Relaxed structures: P-4m2 InGaAs2(100) [zincblende (110)] on P42/mnm GeO2(110)

3 cells of InGaAs2(100) on 4 of GeO2(110), with [001] along [001]; the film is strained by +0.5% and −3.0% in the plane and +1.3% along its normal. The learned potential PET-MAD placed the film on the substrate, for up to three pairs of terminations. DFT then relaxed up to 6 Å on each side of the interface, with the rest of the substrate held and the rest of the film rigid, and the same atoms of each slab alone.

The interface (36 As, 18 Ga, 48 Ge, 18 In and 96 O atoms), relaxed in r2SCAN+rVV10:
216
Lattice="5.7505 0 0 0 12.4438 0 0 0 57.6" pbc="T T F"
O 2.872 0.003 7.298
O 5.748 0.003 7.298
O 2.872 6.225 7.298
O 5.748 6.225 7.298
O 1.437 1.957 8.396
O 4.312 1.957 8.396
O 1.436 4.259 8.387
O 4.311 4.259 8.387
Ge 1.435 6.22 8.373
Ge 4.31 6.22 8.373
O 1.437 8.179 8.396
O 4.312 8.179 8.396
O 1.436 10.481 8.387
O 4.311 10.481 8.387
Ge 1.435 12.442 8.373
Ge 4.31 12.442 8.373
Ge 2.874 3.109 8.683
Ge 5.749 3.109 8.683
Ge 2.874 9.331 8.683
Ge 5.749 9.331 8.683
O 0 6.217 9.738
O 2.876 6.217 9.738
O 0 12.438 9.738
O 2.876 12.438 9.738
O 2.875 3.111 10.48
O 5.75 3.111 10.48
O 2.875 9.333 10.48
O 5.75 9.333 10.48
Ge 0 -0.001 11.611
Ge 2.875 -0.001 11.611
Ge 0 6.221 11.611
Ge 2.875 6.221 11.611
O 1.437 1.223 11.664
O 4.312 1.223 11.664
Ge 1.437 3.11 11.719
Ge 4.313 3.11 11.719
O 1.438 4.997 11.668
O 4.313 4.997 11.668
O 1.437 7.445 11.664
O 4.312 7.445 11.664
Ge 1.437 9.332 11.719
Ge 4.313 9.332 11.719
O 1.438 11.219 11.668
O 4.313 11.219 11.668
O 0 3.111 12.876
O 2.875 3.111 12.876
O 0 9.333 12.876
O 2.875 9.333 12.876
O 0 0 13.567
O 2.875 0 13.567
O 0 6.222 13.567
O 2.875 6.222 13.567
Ge 1.438 0 14.777
Ge 4.313 0 14.777
O 1.438 1.901 14.777
O 4.313 1.901 14.777
Ge 0 3.111 14.777
Ge 2.875 3.111 14.777
O 1.438 4.321 14.777
O 4.313 4.321 14.777
Ge 1.438 6.222 14.777
Ge 4.313 6.222 14.777
O 1.438 8.123 14.777
O 4.313 8.123 14.777
Ge 0 9.333 14.777
Ge 2.875 9.333 14.777
O 1.438 10.543 14.777
O 4.313 10.543 14.777
O 0 0 15.987
O 2.875 0 15.987
O 0 6.222 15.987
O 2.875 6.222 15.987
O 0 3.111 16.677
O 2.875 3.111 16.677
O 0 9.333 16.677
O 2.875 9.333 16.677
Ge 0 0 17.888
Ge 2.875 0 17.888
O 1.438 1.21 17.888
O 4.313 1.21 17.888
Ge 1.438 3.111 17.888
Ge 4.313 3.111 17.888
O 1.438 5.012 17.888
O 4.313 5.012 17.888
Ge 0 6.222 17.888
Ge 2.875 6.222 17.888
O 1.438 7.432 17.888
O 4.313 7.432 17.888
Ge 1.438 9.333 17.888
Ge 4.313 9.333 17.888
O 1.438 11.234 17.888
O 4.313 11.234 17.888
O 0 3.111 19.098
O 2.875 3.111 19.098
O 0 9.333 19.098
O 2.875 9.333 19.098
O 0 0 19.788
O 2.875 0 19.788
O 0 6.222 19.788
O 2.875 6.222 19.788
O 1.431 1.894 20.993
O 4.315 1.898 21.011
Ge 0.003 3.112 21.014
Ge 2.868 3.112 21.017
O 1.431 4.33 20.994
O 4.315 4.326 21.011
Ge 1.455 6.233 20.973
Ge 4.296 6.229 20.981
O 1.439 8.117 20.98
O 4.317 8.114 20.986
Ge 0.003 9.334 21.009
Ge 2.877 9.334 21.029
O 1.438 10.551 20.98
O 4.317 10.553 20.986
Ge 1.455 12.435 20.974
Ge 4.296 12.439 20.981
O 0.01 6.239 22.163
O 0.01 12.428 22.163
O 2.867 0.002 22.251
O 2.867 6.222 22.252
O 0.01 3.113 22.934
O 2.835 3.113 22.883
O 0.011 9.334 22.89
O 2.881 9.333 22.874
Ge 0.005 0.004 23.94
Ge 0.006 6.219 23.94
O 4.356 1.216 24.097
Ge 4.27 3.111 24.099
O 4.356 5.007 24.097
Ge 2.883 0.045 24.212
O 1.373 1.213 24.245
Ge 1.405 3.111 24.241
O 1.374 5.01 24.244
Ge 2.883 6.178 24.21
Ge 1.423 9.334 24.213
Ge 4.344 9.334 24.188
O 1.42 7.359 24.271
O 4.352 7.363 24.255
O 1.419 11.308 24.271
O 4.351 11.304 24.255
O 2.891 9.335 25.227
O 2.876 3.111 25.292
O 0.001 9.334 25.336
O 5.637 3.112 25.414
As 3.481 0.771 26.972
As 3.48 5.443 26.974
Ga 4.661 3.109 27.12
As 3.129 9.327 27.59
Ga 4.465 7.425 28.011
Ga 4.465 11.231 28.008
In 1.98 1.06 29.181
As 0.328 3.106 29.25
In 1.98 5.153 29.182
As 0.429 7.205 29.666
As 0.428 11.453 29.665
In 1.894 9.329 29.823
As 3.4 1.093 31.464
Ga 4.843 3.108 31.503
As 3.401 5.123 31.465
Ga 4.767 7.158 31.652
As 3.593 9.33 31.738
Ga 4.768 11.503 31.652
In 1.933 1.028 33.675
As 0.374 3.103 33.675
In 1.933 5.176 33.675
As 0.374 7.251 33.675
In 1.933 9.324 33.675
As 0.374 11.399 33.675
As 3.478 1.05 35.767
Ga 4.807 3.123 35.767
As 3.478 5.197 35.767
Ga 4.807 7.271 35.767
As 3.478 9.345 35.767
Ga 4.807 11.418 35.767
In 1.933 1.028 37.859
As 0.374 3.103 37.859
In 1.933 5.176 37.859
As 0.374 7.251 37.859
In 1.933 9.324 37.859
As 0.374 11.399 37.859
As 3.478 1.05 39.95
Ga 4.807 3.123 39.95
As 3.478 5.197 39.95
Ga 4.807 7.271 39.95
As 3.478 9.345 39.95
Ga 4.807 11.418 39.95
In 1.933 1.028 42.042
As 0.374 3.103 42.042
In 1.933 5.176 42.042
As 0.374 7.251 42.042
In 1.933 9.324 42.042
As 0.374 11.399 42.042
As 3.478 1.05 44.134
Ga 4.807 3.123 44.134
As 3.478 5.197 44.134
Ga 4.807 7.271 44.134
As 3.478 9.345 44.134
Ga 4.807 11.418 44.134
In 1.923 1.046 46.208
As 0.351 3.12 46.234
In 1.923 5.194 46.208
As 0.351 7.268 46.234
In 1.923 9.342 46.208
As 0.351 11.416 46.234
As 3.48 1.044 48.321
As 3.48 5.192 48.321
As 3.48 9.34 48.321
Ga 4.822 3.119 48.375
Ga 4.822 7.267 48.375
Ga 4.822 11.415 48.375
In 1.512 1.044 49.986
In 1.512 5.191 49.986
In 1.512 9.339 49.986
As 0.119 3.116 50.613
As 0.119 7.264 50.613
As 0.119 11.412 50.613

The strained slab of P-4m2 InGaAs2(100) [zincblende (110)] alone (36 As, 18 Ga and 18 In atoms), relaxed in r2SCAN+rVV10:
72
Lattice="5.7505 0 0 0 12.4438 0 0 0 38.4" pbc="T T F"
As 3.209 1.038 7.43
As 3.208 5.185 7.43
As 3.21 9.334 7.431
Ga 4.278 3.112 8.22
Ga 4.279 7.259 8.22
Ga 4.279 11.408 8.22
In 1.838 1.038 9.704
In 1.838 5.186 9.704
In 1.838 9.334 9.705
As 0.264 3.112 9.919
As 0.264 7.26 9.919
As 0.264 11.408 9.919
As 3.321 1.039 11.897
As 3.321 5.187 11.897
As 3.321 9.335 11.897
Ga 4.662 3.114 11.983
Ga 4.662 7.261 11.983
Ga 4.662 11.41 11.983
In 1.808 1.034 14.034
As 0.248 3.108 14.034
In 1.808 5.181 14.034
As 0.248 7.256 14.034
In 1.808 9.329 14.034
As 0.248 11.404 14.034
As 3.353 1.054 16.125
Ga 4.682 3.128 16.125
As 3.353 5.202 16.125
Ga 4.682 7.276 16.125
As 3.353 9.35 16.125
Ga 4.682 11.423 16.125
In 1.808 1.034 18.217
As 0.248 3.108 18.217
In 1.808 5.181 18.217
As 0.248 7.256 18.217
In 1.808 9.329 18.217
As 0.248 11.404 18.217
As 3.353 1.054 20.309
Ga 4.682 3.128 20.309
As 3.353 5.202 20.309
Ga 4.682 7.276 20.309
As 3.353 9.35 20.309
Ga 4.682 11.423 20.309
In 1.808 1.034 22.401
As 0.248 3.108 22.401
In 1.808 5.181 22.401
As 0.248 7.256 22.401
In 1.808 9.329 22.401
As 0.248 11.404 22.401
As 3.353 1.054 24.492
Ga 4.682 3.128 24.493
As 3.353 5.202 24.492
Ga 4.682 7.276 24.493
As 3.353 9.35 24.492
Ga 4.682 11.423 24.493
In 1.798 1.051 26.567
As 0.226 3.125 26.593
In 1.798 5.199 26.567
As 0.226 7.273 26.593
In 1.798 9.347 26.567
As 0.226 11.421 26.593
As 3.355 1.049 28.679
Ga 4.697 3.124 28.733
As 3.355 5.197 28.679
Ga 4.697 7.272 28.733
As 3.355 9.345 28.679
Ga 4.697 11.42 28.733
In 1.387 1.048 30.344
In 1.387 5.196 30.344
In 1.387 9.344 30.344
As 5.745 3.121 30.971
As 5.745 7.269 30.971
As 5.745 11.417 30.971

The strained slab of P-4m2 InGaAs2(100) [zincblende (110)] alone (36 As, 18 Ga and 18 In atoms), relaxed in r2SCAN+rVV10:
72
Lattice="5.7505 0 0 0 12.4438 0 0 0 38.4" pbc="T T F"
As 3.135 2.074 7.429
As 3.135 6.222 7.429
As 3.135 10.37 7.429
In 4.528 0.001 8.056
In 4.528 4.149 8.055
In 4.527 8.297 8.056
As 0.746 0.002 9.721
Ga 2.087 2.076 9.667
As 0.746 4.15 9.721
Ga 2.087 6.224 9.667
As 0.746 8.298 9.721
Ga 2.087 10.372 9.667
In 4.939 0.004 11.833
As 3.367 2.078 11.807
In 4.939 4.151 11.833
As 3.367 6.226 11.807
In 4.939 8.299 11.833
As 3.367 10.374 11.807
As 0.743 0.007 13.907
Ga 2.073 2.08 13.908
As 0.743 4.155 13.907
Ga 2.073 6.228 13.908
As 0.743 8.303 13.907
Ga 2.073 10.376 13.908
As 3.39 2.061 15.999
In 4.949 4.134 15.999
As 3.39 6.209 15.999
In 4.949 8.282 15.999
As 3.39 10.357 15.999
In 4.949 12.43 15.999
As 0.743 0.007 18.091
Ga 2.073 2.08 18.091
As 0.743 4.155 18.091
Ga 2.073 6.228 18.091
As 0.743 8.303 18.091
Ga 2.073 10.376 18.091
As 3.39 2.061 20.183
In 4.949 4.134 20.183
As 3.39 6.209 20.183
In 4.949 8.282 20.183
As 3.39 10.357 20.183
In 4.949 12.43 20.183
As 0.743 0.007 22.275
Ga 2.073 2.08 22.275
As 0.743 4.155 22.275
Ga 2.073 6.228 22.275
As 0.743 8.303 22.275
Ga 2.073 10.376 22.275
As 3.39 2.061 24.366
In 4.949 4.134 24.367
As 3.39 6.209 24.366
In 4.949 8.282 24.367
As 3.39 10.357 24.366
In 4.949 12.43 24.367
Ga 2.052 2.067 26.422
Ga 2.052 6.215 26.422
Ga 2.052 10.362 26.422
As 0.709 4.141 26.495
As 0.709 8.289 26.495
As 0.709 12.437 26.495
As 3.401 2.063 28.486
As 3.401 6.211 28.486
As 3.401 10.358 28.486
In 4.98 4.137 28.694
In 4.98 8.285 28.694
In 4.98 12.433 28.694
Ga 1.676 2.063 30.194
Ga 1.676 6.211 30.194
Ga 1.676 10.359 30.194
As 0.598 4.135 30.971
As 0.598 8.283 30.971
As 0.598 12.431 30.971
